Relaxed point defects in CdGaON (Pca21)

Each is one defect in a periodic cell, named by the atoms that it adds and removes. Nearby atoms may have rearranged, and its site needn't be the most stable one. Unless it was free, the lattice is the bulk crystal's, which may come from another functional.

One O vacancy (Cd16Ga16N16O15, charge +2), relaxed in r2SCAN:
63
Lattice="-5.8029 -6.9203 5.3472 5.8029 -6.9203 5.3472 -5.8029 6.9203 5.3472" pbc="T T T"
Cd -0.548 -1.222 2.722
N -0.605 -4.095 4.643
N -3.508 -2.816 4.648
N -3.507 4.091 4.643
N 2.301 -2.81 4.654
O -0.277 -1.023 4.917
O -3.165 -5.881 4.978
O 2.616 -5.867 4.972
O -3.18 1.038 4.964
Cd -5.357 -5.93 5.097
Cd -5.396 1.011 5.329
Cd 0.405 -5.915 5.36
Ga -2.373 -4.181 5.39
Ga 3.415 -4.194 5.394
Ga -5.272 -2.73 5.391
Ga 0.531 -2.726 5.392
Cd -2.509 -1.004 5.384
Ga -2.403 2.713 5.421
Ga -5.266 4.183 5.404
N -2.304 -4.09 7.313
N -5.193 -2.831 7.317
N 0.586 -2.788 7.308
N -5.169 4.076 7.316
O -2.621 -7.987 7.616
O 3.146 -7.956 7.625
O 0.236 -5.864 7.637
O -5.501 1.054 7.607
O -2.643 -1.06 7.655
Cd -0.388 -7.938 8.036
Cd -0.449 -1.009 8.045
Cd -6.186 -0.945 8.021
Cd -3.306 1.004 8.038
Ga -3.417 -9.663 8.088
Ga 2.363 -9.669 8.081
Cd -3.028 -5.954 8.058
Cd 2.44 -5.915 8.051
Ga -0.522 -4.16 8.074
Ga -3.432 -2.741 8.098
Ga -6.317 2.698 8.075
Ga -6.491 -3.868 8.161
N -0.61 -11.029 10.014
N -6.412 -4.121 10.009
N -0.608 -4.086 9.987
N -3.511 -2.824 10.003
O -0.276 -7.974 10.316
O -3.177 -5.87 10.296
O -6.068 -1.061 10.294
O -0.277 -1.032 10.377
Cd -2.479 -7.935 10.724
Cd -8.274 -1.025 10.68
Cd -2.518 -0.997 10.684
Cd -5.367 -5.919 10.75
Ga -2.366 -4.175 10.755
Ga -5.261 -2.725 10.767
N -2.332 -11.032 12.668
N -8.092 -4.109 12.675
N -2.281 -4.096 12.67
N -5.199 -2.828 12.674
O -2.6 -7.986 12.999
O -5.506 -5.879 13.039
Ga -3.474 -9.631 13.429
Cd -3.26 -5.926 13.355
Ga -6.337 -4.182 13.424

One O vacancy (Cd16Ga16N16O15, charge +1, atomic moments summing to 0.6 μB), relaxed in r2SCAN:
63
Lattice="-5.8029 -6.9203 5.3472 5.8029 -6.9203 5.3472 -5.8029 6.9203 5.3472" pbc="T T T"
Cd -0.318 -0.909 2.627
N -0.615 -4.105 4.649
N -3.508 4.091 4.649
N -3.503 -2.819 4.651
N 2.303 -2.826 4.652
O -0.251 -1.038 4.897
O -3.191 -5.882 4.964
O 2.629 -5.882 4.967
O -3.169 1.037 4.97
Cd 0.415 -5.915 5.349
Cd -2.46 -1.015 5.338
Cd -5.387 1.002 5.341
Ga -2.38 -4.196 5.404
Ga 3.427 -4.201 5.392
Ga -5.269 -2.733 5.388
Ga 0.526 -2.735 5.387
Ga -2.391 2.719 5.423
Ga -5.277 4.175 5.405
Cd -5.369 -5.937 5.456
N -2.34 -4.153 7.331
N -5.194 -2.806 7.32
N 0.568 -2.817 7.311
N -5.19 4.116 7.323
O -2.627 -7.974 7.635
O 0.281 -5.878 7.632
O -2.619 -1.069 7.623
O -5.503 1.079 7.623
O 3.255 -7.972 7.653
Cd -0.423 -7.923 8.032
Cd -3.428 -5.959 7.988
Cd 2.478 -5.945 8.043
Cd -0.418 -0.998 8.047
Cd -6.214 -0.938 8.012
Cd -3.297 0.989 8.028
Ga -3.423 -9.665 8.081
Ga 2.399 -9.652 8.081
Ga -0.553 -4.211 8.072
Ga -6.45 -3.934 8.139
Ga -3.419 -2.74 8.089
Ga -6.337 2.749 8.076
N -0.583 -11.071 10.034
N -6.408 -4.104 10.008
N -0.609 -4.105 9.989
N -3.505 -2.815 10.002
O -0.283 -7.979 10.318
O -3.189 -5.87 10.252
O -6.077 -1.057 10.292
O -0.262 -1.041 10.324
Cd -2.499 -7.918 10.69
Cd -5.379 -5.919 10.722
Ga -2.376 -4.197 10.741
Cd -8.285 -1.016 10.697
Cd -2.483 -1.011 10.712
Ga -5.257 -2.718 10.773
N -2.325 -11.035 12.669
N -8.077 -4.109 12.685
N -2.298 -4.119 12.661
N -5.187 -2.813 12.69
O -2.629 -7.987 12.977
O -5.521 -5.878 12.97
Ga -3.479 -9.646 13.427
Cd -3.312 -5.924 13.384
Ga -6.31 -4.202 13.445

One N vacancy (Cd16Ga16N15O16, charge +3), loosely relaxed in r2SCAN:
63
Lattice="-5.8029 -6.9203 5.3472 5.8029 -6.9203 5.3472 -5.8029 6.9203 5.3472" pbc="T T T"
Cd -0.378 -1.009 2.72
N -0.617 -4.098 4.643
N 2.284 -2.831 4.635
N -3.491 -2.796 4.65
N -3.504 4.124 4.658
O -3.168 1.075 4.868
O -3.174 -5.865 5.003
O 2.617 -5.873 5.049
Ga -5.297 -2.725 5.029
O -0.258 -1.044 4.988
Cd -5.387 -5.949 5.306
Cd 0.381 -5.938 5.296
Cd -2.471 -0.952 5.294
Ga -2.368 -4.186 5.393
Ga 3.409 -4.172 5.395
Ga 0.524 -2.748 5.405
Cd -5.339 1.037 5.372
Ga -2.42 2.738 5.426
Ga -5.283 4.203 5.39
N -2.302 -4.1 7.315
N 0.601 -2.847 7.319
N -5.204 4.126 7.305
O 0.225 -5.907 7.599
O -5.527 -5.834 7.593
O -2.647 -1.02 7.584
O -5.471 1.09 7.636
O -2.622 -7.965 7.673
O 3.205 -7.943 7.698
Cd 2.403 -5.91 7.948
Cd -6.383 -0.839 7.945
Ga 2.406 -9.634 8.041
Cd -0.458 -7.902 8.035
Cd -3.317 -5.914 8.021
Cd -0.36 -0.99 7.977
Ga -3.45 -9.658 8.07
Ga -0.497 -4.217 8.08
Cd -3.296 1.018 8.116
Ga -6.319 2.759 8.075
Ga -6.584 -4.496 8.26
Ga -3.022 -2.676 8.255
N -0.628 -11.05 9.976
N -0.604 -4.11 9.988
N -3.49 -2.796 10.041
N -6.399 -4.126 10.062
O -6.079 -1.082 10.14
O -0.291 -1.055 10.25
O -3.167 -5.863 10.277
O -0.263 -8.019 10.748
Cd -2.56 -7.921 10.656
Ga -5.282 -2.699 10.736
Cd -8.289 -1.002 10.734
Cd -5.335 -5.939 10.765
Ga -2.35 -4.227 10.776
Cd -2.44 -0.979 10.796
N -2.292 -10.962 12.66
N -8.122 -4.111 12.675
N -2.293 -4.11 12.678
N -5.208 -2.769 12.687
O -2.707 -7.952 12.931
O -5.519 -5.856 13.009
Ga -3.457 -9.621 13.447
Cd -3.327 -5.89 13.424
Ga -6.354 -4.196 13.367

One N vacancy (Cd16Ga16N15O16, charge +1), relaxed in r2SCAN:
63
Lattice="-5.8029 -6.9203 5.3472 5.8029 -6.9203 5.3472 -5.8029 6.9203 5.3472" pbc="T T T"
Cd -0.396 -0.994 2.665
N -0.615 -4.09 4.651
N -3.521 -2.79 4.681
N 2.298 -2.806 4.651
N -3.513 4.113 4.657
O -0.265 -1.031 4.945
O -3.162 -5.862 4.961
O 2.607 -5.866 4.978
O -3.2 1.068 4.954
Cd -5.362 -5.919 5.319
Cd 0.368 -5.948 5.289
Cd -2.469 -0.967 5.335
Ga -2.377 -4.177 5.4
Ga 3.408 -4.187 5.405
Ga -5.289 -2.688 5.358
Ga 0.525 -2.726 5.398
Cd -5.403 1.048 5.399
Ga -2.396 2.742 5.424
Ga -5.281 4.196 5.407
N -2.341 -4.064 7.322
N 0.606 -2.793 7.322
N -5.199 4.087 7.327
O -2.633 -7.964 7.604
O 0.211 -5.857 7.588
O -5.503 -5.812 7.611
O -2.626 -1.01 7.628
O 3.181 -7.956 7.663
O -8.311 -1.084 7.66
O -5.572 0.97 7.667
Cd -6.042 -1.275 7.889
Cd -3.287 -5.917 8.034
Cd 2.401 -5.922 8.023
Cd -0.403 -0.981 8.044
Cd -3.361 1.031 8.045
Ga -3.429 -9.643 8.076
Ga 2.367 -9.641 8.084
Cd -0.444 -7.901 8.053
Ga -6.44 -4.283 8.144
Ga -0.544 -4.16 8.069
Ga -3.384 -2.67 8.105
Ga -6.339 2.711 8.079
N -0.604 -11.004 10.043
N -6.408 -4.108 10.028
N -0.62 -4.086 9.988
N -3.531 -2.805 9.999
O -6.058 -1.082 10.179
O -3.178 -5.862 10.311
O -0.293 -1.039 10.328
O -0.289 -7.938 10.352
Cd -2.519 -7.915 10.727
Cd -8.251 -0.999 10.656
Cd -2.498 -0.989 10.729
Cd -5.372 -5.915 10.755
Ga -2.378 -4.179 10.752
Ga -5.286 -2.717 10.768
N -2.323 -11.036 12.675
N -8.087 -4.108 12.692
N -2.31 -4.087 12.673
N -5.212 -2.78 12.688
O -5.486 -5.851 13.033
Ga -3.432 -9.635 13.436
Cd -3.233 -5.955 13.371
Ga -6.321 -4.174 13.444

One N vacancy (Cd16Ga16N15O16, charge +2, atomic moments summing to 0.6 μB), relaxed in r2SCAN:
63
Lattice="-5.8029 -6.9203 5.3472 5.8029 -6.9203 5.3472 -5.8029 6.9203 5.3472" pbc="T T T"
Cd -0.39 -1.004 2.684
N 2.293 -2.811 4.646
N -0.613 -4.094 4.65
N -3.498 -2.791 4.667
N -3.512 4.117 4.659
O -3.191 1.071 4.925
O -3.165 -5.861 4.98
O 2.603 -5.866 5.002
O -0.262 -1.034 4.96
Ga -5.288 -2.723 5.179
Cd -5.366 -5.939 5.314
Cd 0.366 -5.949 5.296
Cd -2.465 -0.957 5.321
Ga -2.369 -4.182 5.397
Ga 3.403 -4.183 5.397
Ga 0.523 -2.732 5.399
Cd -5.378 1.058 5.39
Ga -2.408 2.742 5.428
Ga -5.283 4.204 5.403
N -2.322 -4.081 7.319
N 0.603 -2.806 7.32
N -5.199 4.099 7.32
O -2.625 -7.966 7.62
O 0.216 -5.875 7.597
O -5.511 -5.824 7.606
O -2.645 -1.009 7.613
O 3.191 -7.948 7.675
O -5.547 1.014 7.651
Cd -6.147 -1.12 7.891
Cd -3.295 -5.923 8.026
Cd 2.399 -5.919 8
Cd -0.394 -0.98 8.022
Ga -3.434 -9.643 8.074
Ga 2.382 -9.635 8.061
Cd -0.454 -7.896 8.08
Ga -0.521 -4.178 8.075
Cd -3.35 1.036 8.072
Ga -6.331 2.73 8.081
Ga -6.504 -4.38 8.198
Ga -3.233 -2.678 8.174
N -0.619 -11.038 10.01
N -6.407 -4.116 10.047
N -0.614 -4.089 9.987
N -3.515 -2.801 10.023
O -6.061 -1.084 10.155
O -3.172 -5.86 10.296
O -0.297 -1.044 10.3
O -0.286 -7.967 10.487
Cd -2.555 -7.913 10.715
Cd -8.257 -0.999 10.675
Cd -5.356 -5.925 10.76
Ga -2.364 -4.198 10.764
Ga -5.288 -2.708 10.762
Cd -2.481 -0.977 10.754
N -2.317 -11.006 12.666
N -8.102 -4.109 12.687
N -2.302 -4.092 12.676
N -5.215 -2.769 12.693
O -2.567 -7.987 12.992
O -5.487 -5.856 13.024
Ga -3.444 -9.626 13.445
Cd -3.253 -5.934 13.392
Ga -6.332 -4.19 13.404

One Cd vacancy (Cd15Ga16N16O16, charge -2), relaxed in r2SCAN:
63
Lattice="-5.8029 -6.9203 5.3472 5.8029 -6.9203 5.3472 -5.8029 6.9203 5.3472" pbc="T T T"
Cd -0.381 -0.982 2.508
N -0.589 -4.085 4.646
N -3.493 -2.805 4.644
N -3.525 4.082 4.632
N 2.298 -2.816 4.664
O -0.282 -1.073 4.884
O -3.028 -5.877 4.984
O 2.584 -5.864 4.969
O -3.165 1.045 4.951
Cd 0.376 -5.913 5.35
Ga -2.363 -4.183 5.392
Ga 3.483 -4.203 5.382
Ga -5.275 -2.823 5.388
Ga 0.526 -2.709 5.4
Cd -2.448 -1.012 5.359
Cd -5.377 0.987 5.36
Ga -2.375 2.743 5.407
Ga -5.294 4.162 5.392
N -2.286 -4.077 7.315
N -5.189 -2.818 7.321
N 0.584 -2.783 7.331
N -5.191 4.058 7.316
O -2.627 -7.987 7.633
O 3.171 -7.972 7.619
O 0.274 -5.87 7.638
O -2.598 -1.043 7.647
O -5.531 1.032 7.646
Cd -3.366 -5.911 7.845
O -5.532 -5.876 8.002
Cd 2.5 -5.918 8.01
Cd -6.248 -1.023 8.017
Cd -3.312 1 8.038
Ga -3.433 -9.669 8.093
Ga 2.374 -9.655 8.07
Cd -0.425 -7.937 8.063
Ga -6.333 -4.182 8.078
Ga -0.532 -4.175 8.078
Ga -3.425 -2.724 8.082
Ga -6.349 2.722 8.08
Cd -0.354 -0.924 8.155
N -0.62 -11 9.957
N -0.612 -4.146 9.997
N -6.438 -4.026 10.002
N -3.505 -2.807 10.003
O -3.149 -5.878 10.216
O -0.251 -7.98 10.338
O -6.092 -1.037 10.3
O -0.285 -1.108 10.368
Cd -5.384 -5.917 10.524
Cd -2.483 -7.911 10.684
Ga -2.391 -4.216 10.741
Cd -8.354 -1.009 10.683
Cd -2.441 -0.978 10.674
Ga -5.278 -2.711 10.758
N -2.296 -11.02 12.66
N -8.109 -4.113 12.669
N -2.316 -4.136 12.669
N -5.197 -2.804 12.671
O -5.55 -5.851 12.819
O -2.656 -7.95 12.977
Ga -3.439 -9.653 13.406
Ga -6.327 -4.204 13.439
Cd -3.433 -5.895 13.507

One Cd vacancy (Cd15Ga16N16O16, charge -1, atomic moments summing to 0.7 μB), relaxed in r2SCAN:
63
Lattice="-5.8029 -6.9203 5.3472 5.8029 -6.9203 5.3472 -5.8029 6.9203 5.3472" pbc="T T T"
Cd -0.375 -0.98 2.504
N -0.581 -4.091 4.643
N -3.481 -2.807 4.643
N -3.524 4.081 4.64
N 2.32 -2.814 4.657
O -0.257 -1.073 4.882
O -3.074 -5.862 4.989
O 2.604 -5.875 4.956
O -3.171 1.036 4.976
Cd 0.382 -5.92 5.353
Ga -2.352 -4.19 5.397
Ga 3.397 -4.218 5.423
Ga -5.22 -2.739 5.42
Ga 0.53 -2.715 5.4
Cd -2.416 -1.013 5.36
Cd -5.389 0.981 5.354
Ga -2.384 2.739 5.409
Ga -5.297 4.169 5.391
N -2.281 -4.08 7.317
N -5.192 -2.824 7.327
N 0.596 -2.794 7.324
N -5.19 4.058 7.315
O -2.63 -7.989 7.63
O 3.175 -7.973 7.624
O 0.287 -5.869 7.637
O -2.598 -1.052 7.642
O -5.536 1.024 7.636
Cd -3.37 -5.91 7.84
Cd -0.435 -7.915 8.028
O -5.538 -5.871 7.976
Cd 2.501 -5.932 8.041
Cd -6.25 -1.022 8.034
Cd -3.325 0.984 8.019
Ga -3.437 -9.663 8.08
Ga 2.386 -9.653 8.068
Ga -6.333 -4.186 8.102
Ga -0.528 -4.18 8.079
Ga -3.417 -2.731 8.087
Ga -6.344 2.718 8.075
Cd -0.361 -0.956 8.152
N -0.672 -10.898 9.924
N -0.612 -4.144 9.996
N -6.438 -4.036 10.022
N -3.511 -2.807 10.006
O -3.156 -5.868 10.212
O -0.28 -8.004 10.316
O -6.1 -1.037 10.31
O -0.281 -1.091 10.365
Cd -5.379 -5.922 10.523
Cd -2.514 -7.884 10.696
Ga -2.39 -4.212 10.74
Cd -8.372 -0.992 10.678
Cd -2.436 -0.997 10.683
Ga -5.28 -2.706 10.757
N -2.292 -11.033 12.674
N -8.109 -4.119 12.682
N -2.313 -4.134 12.668
N -5.196 -2.798 12.682
O -5.535 -5.867 12.857
O -2.649 -7.964 12.978
Ga -6.311 -4.225 13.339
Ga -3.439 -9.657 13.417
Cd -3.391 -5.906 13.496

One Ga vacancy (Cd16Ga15N16O16, charge -3), relaxed in r2SCAN:
63
Lattice="-5.8029 -6.9203 5.3472 5.8029 -6.9203 5.3472 -5.8029 6.9203 5.3472" pbc="T T T"
Cd -0.484 -1.021 2.738
N -3.428 -2.857 4.566
N 2.261 -2.811 4.646
N -0.576 -4.151 4.666
N -3.514 4.115 4.65
O -3.163 1.043 4.903
O -3.117 -5.902 5.018
O -0.355 -1.081 5.008
O 2.494 -5.892 5.073
Cd 0.303 -6.012 5.4
Ga 3.415 -4.197 5.4
Ga -2.374 -4.145 5.397
Ga 0.501 -2.746 5.41
Cd -2.715 -1.062 5.411
Cd -5.346 1.178 5.374
Ga -2.388 2.724 5.379
Ga -5.275 4.281 5.407
Cd -5.299 -5.634 5.456
N -2.258 -4.103 7.327
N -5.124 -2.932 7.339
N 0.621 -2.81 7.329
N -5.208 4.131 7.331
O -2.549 -8.004 7.65
O 3.162 -7.982 7.552
Cd -6.115 -1.078 7.628
O -5.514 -5.92 7.728
O 0.239 -5.919 7.697
O -2.597 -1.04 7.701
O -5.478 1.07 7.657
Cd -3.264 -5.941 7.977
Cd 2.468 -5.939 7.961
Cd -0.378 -0.965 8.04
Ga -3.426 -9.656 8.071
Ga 2.381 -9.685 8.062
Ga -6.302 -4.16 8.079
Ga -0.509 -4.186 8.079
Ga -3.445 -2.76 8.1
Cd -3.291 1.016 8.149
Ga -6.318 2.723 8.095
Cd -0.313 -8.069 8.395
N -0.783 -11.212 9.858
N -6.426 -4.108 10.012
N -0.613 -3.988 9.986
N -3.475 -2.791 10.037
O -6.076 -1.088 10.142
O -3.212 -5.832 10.25
O -0.19 -0.929 10.324
O -0.436 -7.644 10.503
Cd -5.42 -5.946 10.616
Cd -2.412 -0.969 10.643
Cd -2.556 -7.911 10.694
Ga -2.373 -4.185 10.743
Ga -5.278 -2.713 10.714
Cd -8.203 -1.04 10.707
N -8.144 -4.121 12.627
N -5.209 -2.819 12.641
N -2.295 -11.033 12.681
N -2.268 -4.152 12.652
O -5.472 -5.876 12.866
O -2.629 -7.965 12.991
Ga -3.41 -9.649 13.425
Cd -3.306 -5.924 13.431
Ga -6.347 -4.223 13.383

One Ga vacancy (Cd16Ga15N16O16, charge -2, atomic moments summing to 0.7 μB), loosely relaxed in r2SCAN:
63
Lattice="-5.8029 -6.9203 5.3472 5.8029 -6.9203 5.3472 -5.8029 6.9203 5.3472" pbc="T T T"
Cd -0.471 -1.025 2.734
N -3.463 -2.845 4.626
N 2.264 -2.82 4.637
N -0.58 -4.146 4.657
N -3.51 4.116 4.651
O -3.154 1.058 4.902
O -3.121 -5.908 5
O 2.512 -5.896 5.049
O -0.326 -1.067 5.004
Cd 0.314 -6.009 5.378
Cd -5.324 -5.745 5.386
Ga -2.374 -4.16 5.382
Ga 3.417 -4.201 5.387
Ga 0.507 -2.75 5.403
Cd -2.651 -1.036 5.369
Cd -5.343 1.166 5.362
Ga -2.378 2.734 5.381
Ga -5.274 4.262 5.403
N -2.258 -4.124 7.312
N 0.615 -2.823 7.323
N -5.201 4.132 7.324
N -5.147 -2.887 7.525
O -2.541 -8.007 7.646
O 3.163 -7.987 7.576
Cd -6.184 -0.998 7.638
O -5.47 1.09 7.649
O -5.51 -5.919 7.685
O 0.229 -5.934 7.683
O -2.596 -1.035 7.672
Cd -3.264 -5.957 7.979
Cd 2.448 -5.947 7.962
Cd -0.37 -0.971 8.018
Ga -3.42 -9.658 8.064
Ga 2.365 -9.677 8.103
Ga -6.361 -4.245 8.067
Ga -0.506 -4.201 8.074
Ga -3.344 -2.751 8.087
Cd -3.287 1.024 8.126
Ga -6.322 2.738 8.087
Cd -0.328 -8.057 8.417
N -0.724 -11.148 9.927
N -6.412 -4.096 9.987
N -0.619 -4.002 9.98
N -3.493 -2.796 10.006
O -6.068 -1.092 10.104
O -3.214 -5.829 10.253
O -0.219 -0.966 10.302
O -0.432 -7.673 10.555
Cd -5.411 -5.93 10.649
Cd -2.573 -7.912 10.682
Ga -2.377 -4.185 10.742
Ga -5.281 -2.703 10.73
Cd -8.197 -1.037 10.703
Cd -2.431 -0.978 10.664
N -8.112 -4.118 12.635
N -2.317 -11.038 12.668
N -2.282 -4.122 12.656
N -5.21 -2.804 12.655
O -5.483 -5.864 12.895
O -2.652 -7.967 12.984
Ga -3.423 -9.653 13.427
Cd -3.304 -5.914 13.415
Ga -6.335 -4.203 13.426

One interstitial O atom (Cd16Ga16N16O17, charge -2), loosely relaxed in r2SCAN:
65
Lattice="-5.8029 -6.9203 5.3472 5.8029 -6.9203 5.3472 -5.8029 6.9203 5.3472" pbc="T T T"
Cd -0.334 -0.989 2.707
Ga 2.325 -2.778 2.801
N -0.603 -4.109 4.623
O -3.417 -5.817 4.7
N -3.465 -2.873 4.671
N 2.242 -2.908 4.711
O 2.644 -5.888 5.004
O -0.267 -1.05 4.981
O -3.08 1.048 5.038
Cd -5.335 1.01 5.215
Cd -5.464 -5.892 5.366
Ga 3.427 -4.191 5.442
Ga 0.491 -2.767 5.431
Ga -5.243 -2.728 5.375
Cd -2.482 -1.073 5.391
Ga -2.348 2.776 5.424
Ga -5.249 4.215 5.41
Cd 0.429 -5.952 5.456
Ga -2.33 -4.414 5.454
O -1.528 -6.26 6.414
N -2.269 -3.938 7.348
N -5.174 -2.781 7.3
N -5.205 4.104 7.322
N 0.609 -2.772 7.35
O -5.532 1.094 7.53
O 3.245 -7.986 7.671
O -5.497 -5.835 7.658
O -2.634 -0.96 7.672
Cd -0.489 -7.759 7.882
Cd -6.24 -0.95 7.904
O -2.744 -8.006 8.037
Cd -3.216 -5.862 7.981
O 0.544 -5.759 7.973
Cd -0.42 -0.965 8.03
Cd -3.361 1.058 8.05
Ga 2.365 -9.65 8.112
Cd 2.691 -5.92 8.104
Ga -0.51 -4.167 8.1
Ga -6.283 -4.128 8.088
Ga -3.429 -2.655 8.089
Ga -6.356 2.74 8.067
N -0.634 -10.989 9.992
N -6.389 -4.09 10.005
N -0.589 -4.051 10.022
N -3.487 -2.808 10.001
N -9.264 -2.74 10.009
O -5.95 -1.099 10.099
O -0.243 -7.971 10.268
O -3.163 -5.841 10.325
O -0.29 -1.038 10.317
Cd -2.479 -7.948 10.522
Cd -5.378 -5.914 10.649
Ga -2.349 -4.16 10.744
Ga -5.251 -2.711 10.737
Cd -2.492 -1.016 10.741
Cd -8.256 -0.906 10.677
N -2.249 -10.988 12.698
N -8.11 -4.067 12.683
N -2.311 -4.07 12.653
N -5.216 -2.733 12.675
O -2.64 -7.965 12.86
O -5.596 -5.824 12.917
Cd -3.359 -5.915 13.209
Ga -3.414 -9.617 13.412
Ga -6.342 -4.125 13.42

One interstitial O atom (Cd16Ga16N16O17, charge -1, atomic moments summing to 0.8 μB), relaxed in r2SCAN:
65
Lattice="-5.8029 -6.9203 5.3472 5.8029 -6.9203 5.3472 -5.8029 6.9203 5.3472" pbc="T T T"
Cd -0.331 -1 2.684
Ga 2.339 -2.791 2.771
N -0.591 -4.103 4.619
O -3.396 -5.829 4.695
N -3.475 -2.861 4.67
N 2.267 -2.865 4.683
O 2.643 -5.879 4.98
O -0.259 -1.042 4.96
O -3.095 1.046 5.036
Cd -5.462 -5.894 5.35
Cd -5.338 1.009 5.264
Ga -2.345 -4.359 5.39
Ga 3.428 -4.184 5.427
Ga -5.255 -2.717 5.38
Ga 0.51 -2.746 5.411
Cd -2.468 -1.061 5.369
Ga -2.355 2.774 5.422
Ga -5.253 4.205 5.404
Cd 0.444 -5.905 5.478
O -1.603 -6.087 6.483
N -2.234 -3.952 7.322
N -5.188 -2.77 7.309
N 0.621 -2.773 7.333
N -5.202 4.084 7.313
O -5.523 1.063 7.564
O 3.247 -7.991 7.668
O -5.485 -5.833 7.652
O -2.611 -1.03 7.655
O -2.72 -8.035 7.825
Cd -0.462 -7.779 7.93
O 0.554 -5.786 7.898
Cd -3.258 -5.891 8.024
Cd -6.247 -0.96 8.002
Cd -0.399 -0.97 8.038
Cd -3.334 1.012 8.031
Ga 2.373 -9.655 8.104
Cd 2.702 -5.923 8.11
Ga -0.458 -4.177 8.094
Ga -6.295 -4.135 8.083
Ga -3.458 -2.677 8.103
Ga -6.345 2.725 8.061
N -0.626 -10.988 9.995
N -6.394 -4.074 10
N -0.593 -4.071 10.006
N -3.507 -2.8 10.008
N -9.271 -2.747 10.008
O -6.044 -1.049 10.245
O -0.25 -7.962 10.259
O -3.165 -5.845 10.297
O -0.291 -1.044 10.321
Cd -2.468 -7.943 10.573
Cd -5.396 -5.904 10.657
Ga -2.353 -4.157 10.742
Cd -2.49 -1.006 10.743
Ga -5.273 -2.703 10.763
Cd -8.32 -0.887 10.76
N -2.305 -4.083 12.649
N -2.254 -10.992 12.687
N -8.104 -4.101 12.681
N -5.21 -2.743 12.688
O -2.624 -7.969 12.875
O -5.587 -5.831 12.922
Cd -3.357 -5.923 13.202
Ga -3.407 -9.621 13.419
Ga -6.34 -4.136 13.424

One interstitial N atom (Cd16Ga16N17O16, charge +1, atomic moments summing to 1.5 μB), loosely relaxed in r2SCAN:
65
Lattice="-5.8029 -6.9203 5.3472 5.8029 -6.9203 5.3472 -5.8029 6.9203 5.3472" pbc="T T T"
Cd -0.415 -1.054 2.671
N -3.552 -2.753 4.55
N -0.606 -4.139 4.625
N 2.293 -2.85 4.641
N -3.487 4.091 4.639
O -3.2 -5.88 4.842
O 2.642 -5.892 4.945
O -0.254 -1.087 4.959
O -3.12 1.027 4.963
Ga -2.439 -4.186 5.087
Cd -5.392 -5.937 5.299
Cd -2.462 -1.033 5.346
Cd 0.439 -5.932 5.368
Ga 3.438 -4.212 5.39
Ga 0.529 -2.781 5.395
Ga -5.298 -2.719 5.36
Cd -5.309 0.926 5.407
Ga -2.353 2.73 5.391
Ga -5.233 4.172 5.428
N -2.565 -3.88 7.03
N 0.61 -2.894 7.32
N -5.27 -2.746 7.287
N -5.167 4.085 7.333
O -2.588 -8.053 7.592
O 3.229 -8.009 7.555
O -5.578 -5.877 7.579
N -1.989 -4.864 7.641
O -2.614 -1.029 7.62
O 0.538 -5.994 7.65
O -5.503 1.03 7.655
Ga 2.365 -9.641 7.985
Cd -0.39 -7.952 7.984
Cd 2.701 -5.966 8.039
Ga -6.327 -4.169 8.047
Cd -0.403 -1.086 8.042
Cd -3.292 1.015 8.028
Ga -6.31 2.713 8.044
Ga -3.404 -9.708 8.073
Ga -3.578 -2.563 8.093
Cd -6.3 -0.965 8.058
Ga -0.187 -4.365 8.214
Cd -3.568 -6.267 8.29
N -0.602 -11.031 9.981
N -6.395 -4.119 9.96
N -3.489 -2.852 9.958
N -0.532 -4.164 10.061
O -0.301 -7.97 10.257
O -6.066 -1.064 10.313
O -0.253 -1.088 10.306
O -3.218 -5.91 10.46
Cd -2.468 -7.994 10.732
Ga -2.341 -4.218 10.721
Ga -5.271 -2.759 10.725
Cd -8.294 -0.986 10.671
Cd -2.464 -1.019 10.655
Cd -5.481 -5.932 10.759
N -2.279 -11.017 12.647
N -8.077 -4.129 12.649
N -2.275 -4.101 12.646
N -5.197 -2.863 12.624
O -2.672 -7.982 12.981
O -5.575 -5.929 13.009
Cd -3.355 -5.918 13.236
Ga -3.412 -9.676 13.42
Ga -6.326 -4.21 13.415

One interstitial N atom (Cd16Ga16N17O16, charge +3), loosely relaxed in r2SCAN:
65
Lattice="-5.8029 -6.9203 5.3472 5.8029 -6.9203 5.3472 -5.8029 6.9203 5.3472" pbc="T T T"
Cd -0.436 -0.998 2.671
N -0.404 -4.04 4.474
N -3.53 -2.803 4.661
N 2.317 -2.806 4.651
N -3.484 4.1 4.661
O 2.741 -5.892 4.917
O -3.321 -5.899 4.956
O -0.293 -1.055 4.953
N -0.752 -4.898 5.137
O -3.123 1.028 5.051
Cd -5.328 1.003 5.222
Ga -5.238 4.219 5.348
Cd -5.553 -5.918 5.368
Ga 3.443 -4.189 5.422
Ga -5.33 -2.687 5.419
Cd -2.496 -1.035 5.432
Ga -2.364 2.747 5.441
Ga -2.935 -4.255 5.649
Ga 0.8 -2.372 5.596
Cd 0.899 -6.488 5.795
N -5.196 -2.81 7.326
N -5.174 4.156 7.286
N -2.342 -4.137 7.4
N 0.594 -2.803 7.381
O 3.154 -7.971 7.636
O -5.562 -5.868 7.64
O -5.515 1.049 7.568
Ga -6.295 2.704 7.555
O -2.645 -7.952 7.665
O -2.633 -1.057 7.681
O 0.325 -5.879 7.816
Cd -6.228 -0.987 8.035
Cd -3.304 1.01 7.995
Ga -3.42 -9.641 8.069
Ga 2.358 -9.647 8.081
Cd -0.471 -7.978 8.085
Cd -3.396 -5.96 8.147
Ga -6.334 -4.172 8.084
Ga -0.541 -4.195 8.109
Ga -3.467 -2.694 8.137
Cd -0.445 -0.97 8.07
Cd 2.632 -5.903 8.172
N -0.618 -10.977 10
N -6.43 -4.107 9.993
N -0.635 -4.082 10.036
N -3.546 -2.809 10.03
O -0.27 -7.94 10.325
O -6.129 -1.086 10.299
O -0.248 -1.051 10.303
O -3.23 -5.884 10.383
Cd -2.412 -7.882 10.734
Cd -5.452 -5.89 10.736
Ga -2.437 -4.197 10.733
Cd -2.394 -1.087 10.707
Cd -8.319 -0.99 10.741
Ga -5.316 -2.768 10.767
N -2.301 -11.019 12.673
N -8.1 -4.08 12.694
N -2.328 -4.115 12.682
N -5.202 -2.809 12.68
O -2.639 -7.975 12.982
O -5.555 -5.864 12.996
Cd -3.359 -5.936 13.359
Ga -6.339 -4.178 13.438
Ga -3.398 -9.659 13.464
